Relaxed point defects in KNa2Sb3Li6 (Immm)

Each is one defect in a periodic cell, named by the atoms that it adds and removes. Nearby atoms may have rearranged, and its site needn't be the most stable one. Unless it was free, the lattice is the bulk crystal's, which may come from another functional.

Sb in place of one K atom (K4Li30Na10Sb16, charge -1, atomic moments summing to 0.5 μB), loosely relaxed in r2SCAN:
60
Lattice="7.3421 7.3747 3.4905 7.3421 -7.3747 3.4905 9.7894 0 -6.981" pbc="T T T"
Li 11.798 -0.095 -5.419
Sb 14.502 4.457 -3.809
Na 12.173 2.362 -3.66
Sb 14.645 -4.663 -3.52
Sb 14.741 -0.012 -3.53
Na 12.353 -2.378 -3.394
Sb 9.876 0.142 -3.364
Sb 16.062 6.609 -2.891
Li 17.082 -5.056 -1.953
Li 19.448 -2.538 -1.884
Li 14.767 -2.442 -1.789
Li 7.347 0.044 -1.837
Li 17.247 -0.008 -1.818
Li 12.316 0.098 -1.806
Li 14.69 2.435 -1.828
Li 19.63 2.504 -1.757
Li 12.166 4.767 -1.775
Li 12.244 -4.837 -1.701
Li 9.795 -2.634 -1.697
Li 9.897 2.665 -1.655
Li 17.54 4.699 -1.737
Li 14.638 -6.698 -1.397
Na 14.842 5.12 -0.347
K 4.708 -0.062 -0.153
Sb 12.334 -7.362 -0.08
Sb 7.369 -2.506 -0.012
Sb 12.264 -2.492 0.021
Sb 17.169 -2.457 -0.011
K 19.88 -0.08 -0.021
K 9.822 -0.008 0.013
K 14.745 0.018 -0.018
Sb 7.374 2.509 -0.034
Sb 12.31 2.521 -0.024
Sb 17.196 2.515 -0.039
Na 9.775 -5.228 0.201
Na 14.815 -4.586 0.197
Na 9.853 5.255 0.247
Li 4.965 2.289 1.596
Li 12.463 4.832 1.617
Li 12.3 -4.875 1.662
Li 9.769 -2.588 1.7
Li 4.897 -2.467 1.714
Li 7.301 -0.033 1.719
Li 17.277 0.017 1.685
Li 9.835 2.536 1.696
Li 14.771 2.634 1.685
Li 7.262 -4.966 1.829
Li 12.271 -0.018 1.844
Li 7.267 4.937 1.842
Li 14.76 -2.402 1.913
Na 7.311 -2.455 3.41
Sb 14.7 0.026 3.422
Na 7.384 2.386 3.395
Na 12.28 2.514 3.421
Sb 9.874 4.74 3.446
Sb 9.716 -4.914 3.453
Na 12.187 -2.519 3.457
Sb 9.827 -0.024 3.467
Li 12.527 0.11 5.144
Li 15.907 -0.091 5.954

Sb in place of one K atom (K4Li30Na10Sb16, charge -3, atomic moments summing to 0.4 μB), loosely relaxed in r2SCAN:
60
Lattice="7.3421 7.3747 3.4905 7.3421 -7.3747 3.4905 9.7894 0 -6.981" pbc="T T T"
Li 11.176 -0.177 -5.699
Na 12.253 1.973 -3.773
Na 12.275 -2.238 -3.583
Sb 14.36 4.19 -3.575
Sb 14.582 -4.546 -3.504
Sb 14.841 -0.075 -3.464
Na 17.107 2.288 -3.474
Sb 16.094 6.72 -3.376
Sb 9.885 0.131 -3.219
Li 17.044 -5.157 -2.015
Li 17.293 4.75 -1.964
Li 12.182 4.525 -1.878
Li 12.285 -4.776 -1.782
Li 9.789 -2.529 -1.753
Li 14.699 -2.435 -1.81
Li 7.369 0.007 -1.819
Li 19.451 -2.778 -1.678
Li 17.315 -0.061 -1.728
Li 12.248 0.038 -1.651
Li 14.632 2.347 -1.725
Li 19.643 2.542 -1.733
Li 9.935 2.583 -1.68
Li 14.863 -6.765 -1.489
Na 14.872 5.217 -0.571
Sb 12.404 -7.307 -0.059
K 4.663 -0.062 -0.107
Sb 17.224 2.548 -0.054
Sb 7.386 -2.459 0.015
Sb 17.143 -2.488 0.037
K 20.026 -0.163 -0.008
K 14.776 -0.014 -0.035
Sb 7.354 2.544 0.036
Na 9.824 -5.109 0.148
Sb 12.252 -2.476 0.065
K 9.793 0.016 0.113
Sb 12.296 2.491 0.07
Na 14.756 -4.64 0.209
Na 9.895 5.216 0.16
Li 12.561 4.92 1.52
Li 4.946 2.279 1.642
Li 14.824 2.663 1.638
Li 17.328 0.087 1.67
Li 12.272 -4.756 1.811
Li 9.85 -2.562 1.797
Li 4.95 -2.431 1.773
Li 7.287 -0.06 1.764
Li 9.806 2.555 1.759
Li 7.276 -5.033 1.912
Li 14.681 -2.384 1.949
Li 12.301 0.019 1.872
Li 7.329 4.825 1.97
Sb 14.769 0.177 3.282
Na 12.336 2.683 3.339
Sb 9.735 -4.913 3.422
Sb 9.882 4.756 3.443
Na 7.358 -2.471 3.497
Sb 9.858 -0.016 3.529
Na 12.217 -2.336 3.823
Li 12.537 0.46 5.029
Li 15.965 -0.084 5.721

Sb in place of one Na atom (K5Li30Na9Sb16, charge +2), relaxed in r2SCAN:
60
Lattice="7.3421 7.3747 3.4905 7.3421 -7.3747 3.4905 9.7894 0 -6.981" pbc="T T T"
Li 7.38 -0.1 -5.085
Li 12.194 -0.088 -5.077
Sb 14.769 -4.81 -3.477
Na 12.214 -2.5 -3.486
Sb 9.785 -0.041 -3.465
Sb 14.629 0.045 -3.512
Sb 14.694 4.891 -3.49
Na 12.316 2.494 -3.431
Sb 17.136 -2.908 -3.343
Li 17.153 -0.176 -1.983
Li 19.49 2.567 -1.859
Li 9.833 -2.479 -1.758
Li 14.626 -2.434 -1.774
Li 12.209 -0.006 -1.8
Li 7.322 0.07 -1.836
Li 9.784 2.459 -1.812
Li 14.736 2.571 -1.752
Li 19.664 -2.437 -1.747
Li 17.128 4.839 -1.737
Li 12.326 4.887 -1.705
Li 12.15 -4.818 -1.64
Li 17.176 -5.073 -1.49
Sb 17.135 -2.551 -0.097
Sb 7.316 2.559 -0.064
Na 9.769 4.861 -0.062
Sb 12.228 -7.35 -0.02
Na 14.66 -4.882 -0.031
Na 9.782 -4.831 0.018
Sb 7.327 -2.525 0.001
Sb 12.219 -2.477 -0.004
K 9.737 0.047 0.029
K 4.864 0.063 -0.006
K 14.719 0.055 -0.036
K 19.611 0.064 -0.004
Sb 17.166 2.537 0.019
Sb 12.233 2.551 -0.016
Na 14.716 4.869 0.069
Li 7.305 -4.944 1.547
Li 12.303 -4.808 1.631
Li 14.622 -2.498 1.724
Li 9.766 2.566 1.735
Li 7.351 4.859 1.704
Li 12.184 4.894 1.697
Li 4.913 -2.452 1.762
Li 9.754 -2.428 1.796
Li 12.256 0.015 1.777
Li 17.147 0.128 1.845
Li 14.685 2.495 1.789
Li 4.966 2.588 1.815
Li 7.316 -0.307 1.988
Na 12.263 -2.471 3.434
Sb 14.708 -0.001 3.442
Na 7.347 2.422 3.445
Na 12.187 2.522 3.42
K 7.357 -7.374 3.478
Sb 9.724 -4.806 3.533
Sb 9.858 0.043 3.5
Sb 9.779 4.879 3.477
Li 12.294 -0.069 5.077
Li 17.105 -0.1 5.054

Sb in place of one Na atom (K5Li30Na9Sb16, charge -2), loosely relaxed in r2SCAN:
60
Lattice="7.3421 7.3747 3.4905 7.3421 -7.3747 3.4905 9.7894 0 -6.981" pbc="T T T"
Li 12.289 0.118 -5.207
Sb 14.072 -4.897 -3.568
Na 12.055 -2.361 -3.591
K 17.055 -7.043 -3.486
Sb 16.687 -3.774 -3.468
Sb 14.584 0.034 -3.476
Sb 9.815 0.119 -3.503
Sb 14.654 4.966 -3.464
Na 12.481 2.529 -3.28
Li 17.014 -1.243 -2.212
Li 14.561 -2.488 -2.008
Li 7.369 0.125 -1.976
Li 19.536 -2.572 -1.876
Li 19.363 2.645 -1.914
Li 17.092 4.847 -1.932
Li 9.774 -2.374 -1.827
Li 12.19 0.019 -1.75
Li 12.133 -4.726 -1.702
Li 9.819 2.564 -1.669
Li 14.816 2.626 -1.72
Li 12.218 4.971 -1.615
Li 17.562 -4.784 -1.289
Sb 7.371 -2.461 -0.298
Na 14.796 -4.732 -0.162
Na 9.966 -4.768 -0.073
K 14.822 0.04 -0.058
K 19.281 0.047 -0.099
Sb 12.252 -7.273 0.014
Sb 12.242 -2.422 0.013
Sb 12.237 2.52 0.028
Sb 7.404 2.663 0.011
Sb 17.075 2.681 0.002
Na 14.736 5.007 -0.036
K 5.125 0.03 0.073
K 9.635 0.043 0.077
Na 9.73 4.966 0.08
Sb 17.161 -2.471 0.319
Li 7.611 -4.756 1.252
Li 12.416 -4.798 1.737
Li 21.838 0.079 1.733
Li 14.676 2.571 1.683
Li 12.253 4.894 1.686
Li 9.863 -7.287 1.751
Li 14.707 -2.44 1.808
Li 12.248 0.042 1.771
Li 5.006 2.631 1.761
Li 9.797 2.604 1.763
Li 9.748 -2.575 1.925
Li 4.86 -2.528 1.887
Li 7.341 4.877 1.873
Li 17.114 0.025 1.994
Li 7.286 -1.258 2.231
Na 7.329 1.888 3.359
Sb 9.773 4.981 3.44
Sb 10.175 -4.889 3.507
Na 12.305 -2.404 3.483
Sb 9.807 -0.075 3.466
Sb 14.664 0.09 3.51
Na 12.229 2.51 3.55
Li 12.094 0 5.206

Sb in place of one Na atom (K5Li30Na9Sb16, charge -4), relaxed in r2SCAN:
60
Lattice="7.3421 7.3747 3.4905 7.3421 -7.3747 3.4905 9.7894 0 -6.981" pbc="T T T"
Li 12.137 0.257 -5.197
Na 12.305 -2.459 -3.651
Sb 14.442 -5.074 -3.556
Sb 14.381 0.401 -3.646
Sb 14.638 4.904 -3.582
Sb 9.76 -0.07 -3.528
Na 12.167 2.606 -3.372
Sb 17.101 -1.99 -2.739
Li 17.014 0.521 -2.287
Li 19.612 -2.667 -2.058
Li 9.859 -2.627 -1.921
Li 12.26 0.036 -1.903
Li 14.673 2.526 -1.858
Li 19.564 2.459 -1.894
Li 12.199 -5.021 -1.823
Li 14.76 -2.945 -1.795
Li 7.348 -0.14 -1.824
Li 17.133 4.871 -1.829
Li 17.2 -4.439 -1.698
Li 9.795 2.316 -1.476
Li 12.169 4.825 -1.522
K 14.943 -0.328 -0.279
K 19.219 -0.302 -0.29
Sb 12.346 -2.681 -0.191
Sb 7.372 -2.597 -0.22
Sb 17.109 2.495 -0.176
Na 14.752 4.856 -0.071
K 4.895 -0.198 0.027
K 9.873 -0.239 0.021
Sb 7.289 2.352 0.022
Sb 12.357 2.407 -0.02
Sb 12.287 7.29 -0.025
Na 14.796 -5.066 0.102
Na 9.632 -4.777 0.145
Na 9.672 4.728 0.225
Sb 17.133 -2.803 0.681
Li 7.132 4.964 1.548
Li 12.275 -5.03 1.625
Li 21.849 -0.042 1.65
Li 14.733 2.351 1.624
Li 4.759 2.569 1.59
Li 12.301 4.743 1.643
Li 12.465 0.303 1.804
Li 10.062 2.443 1.79
Li 14.716 -2.651 1.862
Li 17.141 -0.279 2.025
Li 7.322 -0.234 2.054
Li 9.092 -2.343 2.28
Li 7.269 -4.108 2.49
Li 5.39 -2.275 2.477
Na 12.093 -2.401 3.029
Na 7.317 2.705 3.134
Sb 9.909 -4.977 3.271
Sb 10.127 0.243 3.338
K 7.31 -7.253 3.404
Sb 14.704 -0.082 3.419
Sb 9.687 4.862 3.382
Na 12.464 2.604 3.755
Li 12.189 -0.028 5.126
Li 17.165 -0.035 5.092

Sb in place of one Na atom (K5Li30Na9Sb16, charge +1, atomic moments summing to 0.4 μB), relaxed in r2SCAN:
60
Lattice="7.3421 7.3747 3.4905 7.3421 -7.3747 3.4905 9.7894 0 -6.981" pbc="T T T"
Li 7.369 -0.022 -5.092
Li 12.209 -0.031 -5.099
Sb 14.707 -4.842 -3.504
Na 12.238 -2.461 -3.521
Sb 9.794 0.011 -3.478
Sb 14.632 0.019 -3.506
Sb 14.683 4.905 -3.481
Sb 17.133 -3.151 -3.366
Na 12.349 2.494 -3.327
Li 17.154 -0.379 -1.979
Li 7.325 0.014 -1.883
Li 19.478 2.572 -1.899
Li 9.813 -2.446 -1.814
Li 14.701 -2.447 -1.759
Li 12.195 -0.023 -1.779
Li 14.798 2.558 -1.77
Li 17.152 4.812 -1.815
Li 12.191 -4.789 -1.659
Li 19.573 -2.463 -1.714
Li 9.788 2.525 -1.723
Li 12.248 4.92 -1.659
Li 17.222 -4.946 -1.33
Sb 7.325 -2.503 -0.184
Na 9.803 -4.82 -0.085
Sb 12.244 -7.292 -0.009
Sb 12.214 -2.464 -0.012
K 4.935 0.057 0.011
K 9.683 0.055 0.036
K 14.728 0.061 -0.027
K 19.59 0.061 -0.005
Sb 12.233 2.535 -0.01
Sb 7.285 2.604 -0.042
Sb 17.196 2.551 -0.012
Na 9.736 4.914 0.008
Na 14.735 4.88 -0.016
Na 14.661 -4.839 0.057
Sb 17.135 -2.481 0.158
Li 7.302 -4.855 1.391
Li 12.281 -4.796 1.633
Li 12.234 4.921 1.648
Li 4.988 -2.488 1.744
Li 14.677 2.527 1.722
Li 9.754 2.582 1.714
Li 7.317 4.864 1.75
Li 9.672 -2.471 1.782
Li 14.647 -2.449 1.789
Li 12.242 0.015 1.765
Li 4.955 2.602 1.829
Li 17.152 0.056 1.856
Li 7.323 -0.668 2.118
Na 12.163 2.525 3.35
Na 12.217 -2.445 3.443
Na 7.353 2.257 3.368
K 7.346 -7.307 3.487
Sb 9.773 -4.845 3.518
Sb 9.856 0.018 3.504
Sb 14.693 0.048 3.468
Sb 9.784 4.904 3.45
Li 12.28 -0.026 5.083
Li 17.121 -0.021 5.086

Sb in place of one Na atom (K5Li30Na9Sb16, charge -1, atomic moments summing to 0.5 μB), loosely relaxed in r2SCAN:
60
Lattice="7.3421 7.3747 3.4905 7.3421 -7.3747 3.4905 9.7894 0 -6.981" pbc="T T T"
Li 12.264 0.08 -5.167
Sb 14.268 -4.898 -3.615
Na 12.116 -2.395 -3.603
K 17.072 -7.09 -3.472
Sb 14.609 0.012 -3.483
Sb 9.8 0.087 -3.489
Sb 14.662 4.951 -3.465
Sb 16.875 -3.659 -3.359
Na 12.481 2.524 -3.214
Li 17.076 -1.008 -2.152
Li 14.593 -2.465 -1.914
Li 7.343 0.102 -1.944
Li 19.408 2.611 -1.93
Li 17.112 4.828 -1.922
Li 19.538 -2.546 -1.806
Li 9.798 -2.383 -1.825
Li 12.185 -0.021 -1.753
Li 12.184 -4.754 -1.71
Li 9.806 2.571 -1.663
Li 14.867 2.622 -1.731
Li 12.214 4.976 -1.598
Li 17.522 -4.823 -1.172
Sb 7.345 -2.463 -0.278
Na 9.883 -4.786 -0.112
Na 14.773 -4.767 -0.093
K 19.37 0.039 -0.071
Sb 12.258 -7.263 0.001
Sb 12.231 -2.439 -0.011
K 14.805 0.062 -0.045
Sb 12.233 2.521 0.025
Sb 7.343 2.658 -0.017
Sb 17.13 2.659 0.004
Na 14.746 4.989 -0.026
K 5.066 0.038 0.056
K 9.629 0.053 0.073
Na 9.708 4.957 0.07
Sb 17.16 -2.443 0.322
Li 7.427 -4.736 1.255
Li 9.824 -7.314 1.699
Li 12.357 -4.807 1.667
Li 9.759 2.611 1.736
Li 14.669 2.571 1.688
Li 12.241 4.915 1.665
Li 4.931 -2.551 1.799
Li 14.686 -2.434 1.794
Li 12.248 0.016 1.751
Li 21.896 0.05 1.772
Li 4.962 2.626 1.801
Li 9.694 -2.559 1.882
Li 7.317 4.876 1.851
Li 17.13 0.018 1.967
Li 7.302 -1.178 2.234
Na 7.336 1.943 3.327
Na 12.158 2.486 3.419
Sb 9.76 4.96 3.427
Sb 10.03 -4.889 3.507
Na 12.272 -2.418 3.458
Sb 9.815 -0.059 3.471
Sb 14.664 0.095 3.507
Li 12.161 -0.008 5.148

Sb in place of one Na atom (K5Li30Na9Sb16, charge -3, atomic moments summing to 0.4 μB), loosely relaxed in r2SCAN:
60
Lattice="7.3421 7.3747 3.4905 7.3421 -7.3747 3.4905 9.7894 0 -6.981" pbc="T T T"
Li 12.157 0.196 -5.217
Na 12.315 -2.474 -3.685
Sb 14.438 0.387 -3.664
Sb 14.472 -5.079 -3.553
Sb 14.639 4.901 -3.582
Sb 9.765 -0.076 -3.53
Na 12.2 2.559 -3.437
Sb 17.101 -2.034 -2.46
Li 17.064 0.538 -2.248
Li 19.677 -2.668 -1.997
Li 9.886 -2.612 -1.897
Li 12.276 0.009 -1.912
Li 19.546 2.473 -1.895
Li 12.188 -4.997 -1.809
Li 14.662 -2.931 -1.808
Li 7.346 -0.108 -1.796
Li 14.683 2.531 -1.849
Li 17.122 4.855 -1.82
Li 17.156 -4.655 -1.747
Li 9.798 2.257 -1.588
Li 12.241 4.823 -1.599
K 14.917 -0.283 -0.256
Sb 12.342 -2.653 -0.174
K 19.278 -0.248 -0.242
Sb 7.35 -2.562 -0.103
Sb 17.1 2.492 -0.113
K 4.878 -0.183 0.018
K 9.869 -0.231 0.035
Sb 7.314 2.377 -0.034
Sb 12.338 2.43 -0.038
Na 14.736 4.864 -0.02
Sb 12.283 7.278 -0.035
Na 14.741 -5.07 0.066
Na 9.707 4.753 0.131
Na 9.631 -4.735 0.192
Sb 17.135 -2.827 0.587
Li 7.167 4.95 1.51
Li 12.266 -5.028 1.625
Li 4.787 2.572 1.574
Li 21.882 -0.057 1.665
Li 14.709 2.368 1.673
Li 12.262 4.753 1.665
Li 14.682 -2.637 1.798
Li 12.431 0.3 1.785
Li 10.027 2.467 1.751
Li 7.329 -0.159 2.019
Li 17.137 -0.139 1.988
Li 9.056 -2.335 2.401
Li 7.281 -4.171 2.481
Li 5.482 -2.288 2.514
Na 12.091 -2.404 3.03
Na 7.316 2.705 3.117
Sb 9.901 -4.983 3.306
Sb 10.073 0.258 3.317
Sb 14.687 -0.079 3.386
Sb 9.682 4.863 3.359
Na 12.412 2.611 3.765
Li 12.177 -0.038 5.106
Li 17.16 -0.041 5.075
K 14.656 0.07 6.866

Sb in place of one Li atom (K5Li29Na10Sb16, charge -2), relaxed in r2SCAN:
60
Lattice="7.3421 7.3747 3.4905 7.3421 -7.3747 3.4905 9.7894 0 -6.981" pbc="T T T"
K 9.956 0.004 -6.84
Sb 11.407 0.104 -3.843
Sb 14.675 -4.879 -3.556
Na 12.461 -2.595 -3.541
Sb 14.737 4.912 -3.544
Sb 8.67 -0.1 -3.428
Na 12.684 2.645 -3.431
Sb 15.032 0.029 -3.345
Li 10.13 2.217 -2.202
Li 9.723 -2.37 -1.997
Li 19.639 -2.506 -1.874
Li 17.319 0.005 -1.928
Li 19.649 2.503 -1.877
Li 14.833 -2.515 -1.769
Li 12.233 -4.855 -1.709
Li 14.911 2.491 -1.702
Li 12.181 4.896 -1.723
Li 17.51 -4.956 -1.636
Li 12.702 -0.069 -1.627
Li 6.855 0.024 -1.46
Li 17.116 5.021 -1.539
K 9.838 0.022 -0.253
K 19.513 0.005 -0.068
Na 9.797 4.634 -0.061
Na 14.64 -4.848 0.016
Na 9.817 -4.742 -0.024
Sb 17.222 -2.59 0.002
Sb 7.292 -2.489 0.018
Sb 12.354 -2.495 -0.001
Sb 7.265 2.497 0.022
Sb 12.328 2.489 -0.002
Sb 17.205 2.574 0.039
Na 14.444 4.821 0.016
K 14.924 -0.016 0.084
K 4.219 0.021 0.456
Li 21.772 0.06 1.54
Li 7.342 -4.856 1.7
Li 5.004 -2.638 1.693
Li 9.781 -2.371 1.677
Li 7.344 0.014 1.742
Li 12.285 -0.008 1.746
Li 9.791 2.373 1.725
Li 5.045 2.616 1.703
Li 7.345 4.868 1.683
Li 12.204 -4.898 1.756
Li 14.686 -2.561 1.8
Li 14.71 2.542 1.798
Li 12.156 4.942 1.79
Li 17.148 -0.03 1.988
Sb 9.761 -4.635 3.254
Sb 9.781 4.656 3.298
Na 7.387 -2.49 3.445
Na 12.222 -2.447 3.403
Sb 9.886 0 3.417
Na 12.24 2.447 3.385
Sb 14.674 -0.001 3.487
Sb 19.463 0 3.492
Na 7.402 2.53 3.466
Li 17.077 -0.029 4.975
Li 12.321 0.007 5.156

Sb in place of one Li atom (K5Li29Na10Sb16, charge -4), relaxed in r2SCAN:
60
Lattice="7.3421 7.3747 3.4905 7.3421 -7.3747 3.4905 9.7894 0 -6.981" pbc="T T T"
Li 12.155 0.482 -5.054
Na 12.349 -2.57 -3.945
Sb 14.454 -4.887 -3.67
Sb 9.772 1.535 -3.665
Sb 9.777 -1.198 -3.647
Sb 14.562 0.104 -3.562
Sb 14.655 4.917 -3.627
K 17.115 -7.275 -3.365
Na 12.3 2.953 -3.336
Na 17.097 -3.831 -2.395
Li 7.537 0.197 -2.268
Li 19.46 -2.362 -2.237
Li 14.705 -2.33 -2.17
Li 12.015 -0.067 -2.18
Li 17.112 4.466 -2.179
Li 17.074 -0.518 -1.997
Li 19.452 2.419 -1.971
Li 14.85 2.478 -1.972
Li 12.211 -4.763 -1.8
Li 2.547 0.081 -1.686
Li 9.819 -2.776 -1.582
Li 14.741 -7 -1.545
Li 9.78 2.96 -1.46
Li 12.102 5.111 -1.513
K 9.649 0.086 -0.188
Sb 7.374 -2.554 -0.081
K 19.559 -0.019 -0.065
K 14.595 0.055 -0.1
Sb 17.112 2.428 -0.051
Na 14.607 4.729 -0.121
Sb 12.287 -7.238 -0.008
Sb 12.191 -2.403 0.01
Sb 12.25 2.613 0.03
Sb 7.295 2.717 -0.049
Na 9.798 -4.956 0.102
Na 14.601 -4.341 0.052
K 5.153 -0.004 0.054
Na 9.716 5.182 0.16
Sb 17.107 -2.203 0.358
Li 12.302 -4.821 1.699
Li 4.799 2.636 1.661
Li 9.882 2.599 1.679
Li 12.279 4.915 1.698
Li 7.354 -4.587 1.813
Li 9.69 -2.516 1.785
Li 17.102 0.148 1.776
Li 12.203 0.151 1.779
Li 14.682 2.516 1.802
Li 7.297 4.881 1.764
Li 14.753 -2.256 1.934
Li 5.396 -2.521 2.082
Li 7.505 -1.138 2.454
Na 7.333 1.985 3.013
Sb 9.965 -4.872 3.309
Sb 9.807 4.887 3.317
Na 12.28 -2.385 3.388
Sb 9.891 0.074 3.369
Sb 14.68 0.15 3.524
Na 12.229 2.635 3.525
Li 12.229 0.104 5.079

Sb in place of one Li atom (K5Li29Na10Sb16, charge +1, atomic moments summing to 0.4 μB), loosely relaxed in r2SCAN:
60
Lattice="7.3421 7.3747 3.4905 7.3421 -7.3747 3.4905 9.7894 0 -6.981" pbc="T T T"
Li 12.298 -0.038 -5.167
Li 7.338 0.01 -5.102
Sb 14.581 -4.836 -3.673
Na 12.243 -2.524 -3.558
Sb 4.921 -0.004 -3.504
Sb 14.713 -0.026 -3.506
Na 12.314 2.467 -3.495
Sb 14.702 4.866 -3.507
Sb 9.872 -0.18 -3.412
Li 17.15 0.062 -1.931
Li 19.481 2.506 -1.895
Li 12.204 -4.855 -1.754
Li 14.622 -2.551 -1.779
Li 19.628 -2.519 -1.804
Li 7.365 -0.089 -1.799
Li 12.3 -0.045 -1.83
Li 14.718 2.516 -1.793
Li 17.141 4.81 -1.808
Li 9.821 -2.595 -1.702
Li 9.78 2.523 -1.702
Li 12.336 4.857 -1.687
Sb 16.757 -4.863 -1.388
Na 9.797 -4.863 0.044
Sb 7.358 -2.515 -0.026
Sb 12.24 -2.507 0
K 4.918 -0.002 -0.022
K 9.82 0 0.016
K 14.706 0.014 -0.015
K 19.6 0.015 -0.023
Sb 7.359 2.513 -0.002
Sb 12.258 2.511 -0.02
Sb 17.14 2.509 -0.018
Na 14.73 4.839 0.012
Na 9.834 4.917 0.038
Sb 17.166 -2.4 0.14
Na 14.34 -4.899 0.283
Li 7.33 -4.861 1.633
Li 4.909 -2.484 1.693
Li 4.894 2.523 1.726
Li 9.794 2.521 1.748
Li 7.361 4.893 1.697
Li 12.27 4.855 1.694
Li 12.154 -4.856 1.767
Li 9.816 -2.498 1.765
Li 14.695 -2.456 1.848
Li 7.359 -0.019 1.81
Li 12.262 0.004 1.828
Li 14.689 2.504 1.773
Li 17.14 0.129 1.916
Sb 9.904 -4.853 3.397
Na 7.365 -2.521 3.422
Na 7.308 2.492 3.371
Na 12.213 2.494 3.432
Sb 9.797 4.871 3.447
K 7.382 -7.34 3.483
Na 12.251 -2.483 3.479
Sb 9.797 0.003 3.475
Sb 14.703 0.013 3.485
Li 12.259 -0.013 5.108
Li 17.15 0.011 5.141

Sb in place of one Li atom (K5Li29Na10Sb16, charge -1, atomic moments summing to 0.5 μB), loosely relaxed in r2SCAN:
60
Lattice="7.3421 7.3747 3.4905 7.3421 -7.3747 3.4905 9.7894 0 -6.981" pbc="T T T"
Sb 11.633 0.347 -4.114
Sb 14.702 -4.878 -3.494
Na 12.371 -2.513 -3.528
Sb 14.753 4.938 -3.528
Sb 9.011 -0.174 -3.4
Sb 15.014 -0.002 -3.367
Na 12.548 2.951 -3.388
Li 10.132 2.229 -2.2
Li 19.615 -2.42 -1.915
Li 17.291 0.023 -1.862
Li 9.705 -2.547 -1.804
Li 14.79 -2.536 -1.755
Li 14.867 2.485 -1.751
Li 19.632 2.523 -1.842
Li 12.227 -4.838 -1.709
Li 17.306 -4.814 -1.72
Li 12.643 0.106 -1.682
Li 6.96 0.011 -1.557
Li 17.1 4.92 -1.634
Li 12.18 4.998 -1.605
K 9.807 0.028 -0.136
Na 9.745 4.548 -0.107
Sb 7.294 -2.501 0
Sb 12.282 -2.471 -0.043
Sb 17.192 -2.547 0.033
K 19.572 0.017 -0.038
Sb 7.233 2.465 0.007
Sb 12.313 2.494 -0.028
Sb 17.191 2.533 0.02
Na 14.542 4.822 0.019
Na 9.787 -4.905 0.052
Na 14.652 -4.926 0.056
K 0.16 -0.013 0.06
K 14.861 -0.012 0.066
K 4.398 0.002 0.301
Li 7.323 -4.849 1.723
Li 4.971 -2.622 1.722
Li 9.796 -2.411 1.669
Li 7.332 0.02 1.739
Li 21.857 0.001 1.673
Li 9.79 2.379 1.749
Li 7.346 4.84 1.676
Li 12.163 4.89 1.738
Li 12.204 -4.883 1.756
Li 14.653 -2.555 1.773
Li 12.272 -0.02 1.766
Li 14.717 2.521 1.795
Li 4.969 2.576 1.754
Li 17.16 -0.087 1.941
Sb 9.766 -4.646 3.322
Sb 9.79 4.66 3.292
Na 12.232 -2.456 3.444
Na 7.387 -2.444 3.43
Sb 9.86 0.002 3.436
Na 12.238 2.448 3.396
Sb 14.676 -0.014 3.474
Sb 19.495 0.007 3.512
Na 7.4 2.51 3.452
Li 17.089 -0.242 4.969
Li 12.32 0.012 5.162

Sb in place of one Li atom (K5Li29Na10Sb16, charge -3, atomic moments summing to 0.2 μB), loosely relaxed in r2SCAN:
60
Lattice="7.3421 7.3747 3.4905 7.3421 -7.3747 3.4905 9.7894 0 -6.981" pbc="T T T"
K 9.776 0.103 -6.848
Li 12.163 0.372 -5.072
Na 12.321 -2.599 -3.876
Sb 14.491 -4.86 -3.665
Sb 9.765 1.526 -3.664
Sb 9.77 -1.2 -3.634
Sb 14.585 0.08 -3.555
Sb 14.657 4.911 -3.626
Na 12.327 2.891 -3.365
Na 17.113 -3.838 -2.397
Li 7.542 0.241 -2.257
Li 12.001 -0.075 -2.155
Li 17.114 4.48 -2.165
Li 19.553 -2.37 -2.103
Li 14.671 -2.318 -2.1
Li 19.485 2.44 -1.97
Li 17.101 -0.3 -1.877
Li 14.825 2.497 -1.937
Li 12.204 -4.783 -1.798
Li 2.544 0.085 -1.665
Li 9.808 -2.786 -1.58
Li 12.136 5.084 -1.572
Li 14.767 -7.034 -1.54
Li 9.781 2.965 -1.484
K 9.628 0.085 -0.176
K 14.566 0.066 -0.085
Sb 17.118 2.407 -0.092
Na 14.591 4.749 -0.088
Sb 12.286 -7.241 -0.007
Na 14.586 -4.368 0.036
Sb 7.37 -2.567 -0.046
Sb 12.186 -2.41 -0.009
K 5.173 0.035 0.042
K 19.603 0.006 -0.042
Sb 12.251 2.619 0.023
Sb 7.318 2.736 -0.043
Na 9.812 -4.98 0.108
Na 9.75 5.213 0.128
Sb 17.108 -2.195 0.286
Li 12.294 -4.797 1.709
Li 7.335 -4.691 1.749
Li 17.1 0.155 1.725
Li 4.821 2.64 1.657
Li 9.859 2.637 1.654
Li 12.27 4.919 1.715
Li 9.737 -2.512 1.755
Li 12.176 0.117 1.758
Li 14.697 2.514 1.796
Li 7.315 4.905 1.752
Li 5.191 -2.527 1.89
Li 14.747 -2.264 1.906
Li 7.432 -1.139 2.48
Na 7.335 2.016 3.032
Sb 9.961 -4.854 3.333
Sb 9.833 4.909 3.339
Na 12.285 -2.383 3.391
Sb 9.862 0.055 3.382
Sb 14.679 0.138 3.516
Na 12.234 2.581 3.474
Li 12.247 0.087 5.092
